Relaxed point defects in TaNbC2 (R-3m)

Each is one defect in a periodic cell, named by the atoms that it adds and removes. Nearby atoms may have rearranged, and its site needn't be the most stable one. Unless it was free, the lattice is the bulk crystal's, which may come from another functional.

Pb in place of one Ta atom (C30Nb15PbTa14), relaxed in r2SCAN:
60
Lattice="-4.743 -8.215 0 4.743 -6.3895 -5.167 7.9049 0.9128 5.167" pbc="T T T"
Ta 1.608 -11.815 -5.166
C 3.177 -10.957 -3.878
C 1.659 -13.644 -3.837
C 4.736 -8.294 -3.832
Nb 3.209 -12.753 -2.562
Nb -1.534 -10.06 -2.619
Nb 4.755 -10.092 -2.561
Nb 1.586 -10.04 -2.574
Nb 0.004 -7.3 -2.581
Nb 3.146 -7.32 -2.525
Nb 6.358 -7.316 -2.534
Nb 1.542 -4.54 -2.545
Nb 4.742 -4.531 -2.535
C 1.597 -11.866 -1.259
C -3.087 -9.162 -1.34
C 0.012 -9.13 -1.28
C 3.168 -9.132 -1.259
C 6.325 -9.128 -1.269
C -1.585 -6.391 -1.272
C 1.577 -6.384 -1.267
C 4.745 -6.386 -1.268
C 7.912 -6.382 -1.266
C -0.012 -3.635 -1.259
C 3.165 -3.646 -1.276
C 4.767 -11.877 -1.24
Ta 3.164 -10.943 0.003
Ta 6.306 -10.912 0.002
Pb -4.739 -8.213 0.002
Ta -1.529 -8.211 -0.002
Ta 1.581 -8.204 0.004
Ta 4.764 -8.223 0
Ta 7.904 -8.209 -0.002
Ta 0.008 -5.478 0.004
Ta 3.15 -5.465 0.003
Ta 6.332 -5.482 -0.001
Ta 9.441 -5.475 0.005
Ta -1.601 -2.786 0
Ta 1.607 -2.775 0.001
Ta 4.749 -2.744 0
C 3.147 -1.81 1.243
C 7.926 -10.052 1.262
C 4.749 -10.041 1.279
C 0.002 -7.305 1.269
C 3.169 -7.301 1.272
C 6.337 -7.303 1.27
C 9.498 -7.297 1.275
C 1.588 -4.559 1.272
C 4.745 -4.555 1.262
C 7.902 -4.557 1.283
C 11 -4.525 1.343
C 6.316 -1.821 1.263
Nb 3.171 -9.156 2.537
Nb 1.555 -6.37 2.537
Nb 4.768 -6.368 2.528
Nb 3.159 -3.594 2.565
Nb 6.327 -3.649 2.578
Nb 4.705 -0.934 2.565
C 3.177 -5.393 3.835
C 6.255 -0.043 3.839
C 4.736 -2.729 3.881

Pb in place of one Nb atom (C30Nb14PbTa15), relaxed in r2SCAN:
60
Lattice="-4.743 -8.215 0 4.743 -6.3895 -5.167 7.9049 0.9128 5.167" pbc="T T T"
Ta 3.164 -9.126 -5.152
Ta 1.577 -11.839 -5.113
Ta 4.733 -6.408 -5.105
C 1.581 -13.689 -3.891
C 3.178 -10.951 -3.887
C 4.748 -8.218 -3.886
Nb 3.177 -12.784 -2.589
Nb -1.549 -10.1 -2.583
Nb 1.58 -10.047 -2.584
Nb 4.752 -10.029 -2.581
Nb 0.075 -7.295 -2.588
Nb 3.155 -7.291 -2.575
Nb 6.357 -7.32 -2.584
Nb 1.589 -4.563 -2.579
Nb 4.719 -4.542 -2.58
C 1.584 -11.858 -1.278
C 4.74 -11.861 -1.253
C -0.015 -9.112 -1.296
C 3.154 -9.126 -1.277
C 6.331 -9.13 -1.258
C 1.579 -6.393 -1.264
C 4.751 -6.387 -1.273
C 7.919 -6.389 -1.267
C 3.169 -3.643 -1.262
C -3.168 -9.187 -1.212
C -1.522 -6.352 -1.214
C 0.015 -3.655 -1.237
Ta 4.755 -8.237 -0.051
Ta 3.136 -5.46 -0.056
Ta 6.342 -5.454 -0.059
Ta 3.168 -10.951 -0.011
Ta 6.296 -10.933 0.033
Ta 1.555 -8.234 -0.008
Ta 7.941 -8.231 -0.029
Ta 0.035 -5.453 0.011
Ta 9.49 -5.474 0.002
Ta 1.59 -2.781 0.011
Ta 4.743 -2.691 -0.008
Ta -1.547 -8.227 0.059
C 3.111 -7.335 1.217
C 6.385 -7.328 1.209
C 4.757 -4.5 1.215
C 6.317 -1.817 1.24
C 4.729 -10.023 1.277
C 7.906 -10.034 1.262
C 0.011 -7.294 1.268
C 9.497 -7.303 1.256
C 1.604 -4.575 1.299
C 7.898 -4.566 1.266
C 11.062 -4.559 1.27
C 3.164 -1.829 1.264
Nb 3.126 -9.198 2.586
Nb 1.514 -6.392 2.59
Pb 4.747 -6.387 2.585
Nb 3.138 -3.587 2.586
Nb 6.368 -3.577 2.583
Nb 4.743 -0.91 2.582
C 4.765 -2.751 3.892
C 6.338 0.006 3.904
C 3.109 -5.446 3.961

Pb in place of one C atom (C29Nb15PbTa15), relaxed in r2SCAN:
60
Lattice="-4.743 -8.215 0 4.743 -6.3895 -5.167 7.9049 0.9128 5.167" pbc="T T T"
Ta 4.747 -6.391 -5.158
C 1.592 -13.683 -3.908
C 3.142 -10.948 -3.913
C 4.731 -8.216 -3.905
Nb 0.028 -12.504 -2.753
Nb 6.554 -7.429 -2.763
Nb 2.919 -7.451 -2.736
Nb 3.18 -12.765 -2.603
Nb -1.565 -10.019 -2.556
Nb 1.578 -10.033 -2.596
Nb 4.731 -10.048 -2.6
Nb -0.007 -7.321 -2.565
C 1.596 -11.867 -1.274
C 4.731 -11.866 -1.265
C -3.161 -9.125 -1.265
C 0.013 -9.128 -1.266
C 3.15 -9.13 -1.252
C 6.302 -9.122 -1.28
C -1.578 -6.388 -1.263
Pb 4.737 -6.386 -1.33
C 7.904 -6.374 -1.296
C 3.18 -3.657 -1.256
C 1.577 -6.402 -1.237
C -0.001 -3.655 -1.249
Ta 3.155 -10.954 0.006
Ta 6.318 -10.975 -0.044
Ta -1.573 -8.21 -0.026
Ta 1.572 -8.221 0.029
Ta 7.897 -8.21 -0.005
Ta -0.025 -5.485 0.023
Ta 9.497 -5.468 -0.03
Ta 1.576 -2.724 -0.02
Ta 4.754 -2.74 0.016
Ta 4.731 -8.443 0.196
Ta 2.964 -5.366 0.211
Ta 6.524 -5.361 0.187
C 7.887 -9.957 1.183
C 9.406 -7.331 1.179
C 3.246 -1.87 1.199
C 4.758 -10.132 1.339
C -0.001 -7.302 1.269
C 3.155 -7.307 1.289
C 6.304 -7.29 1.273
C 4.755 -4.571 1.283
C 11.082 -4.572 1.269
C 1.488 -4.515 1.33
C 7.993 -4.531 1.339
C 6.345 -1.83 1.281
Nb 3.157 -9.132 2.613
Nb 1.571 -6.396 2.609
Nb 4.728 -6.389 2.592
Nb 3.168 -3.658 2.596
Nb 9.489 -3.654 2.575
Nb 6.335 -3.64 2.596
Nb 4.77 -0.911 2.554
C 3.166 -5.479 3.899
C 4.745 -2.736 3.872
C 6.325 -0.005 3.897
Ta 4.749 -4.554 5.139
Ta 6.313 -1.839 5.155
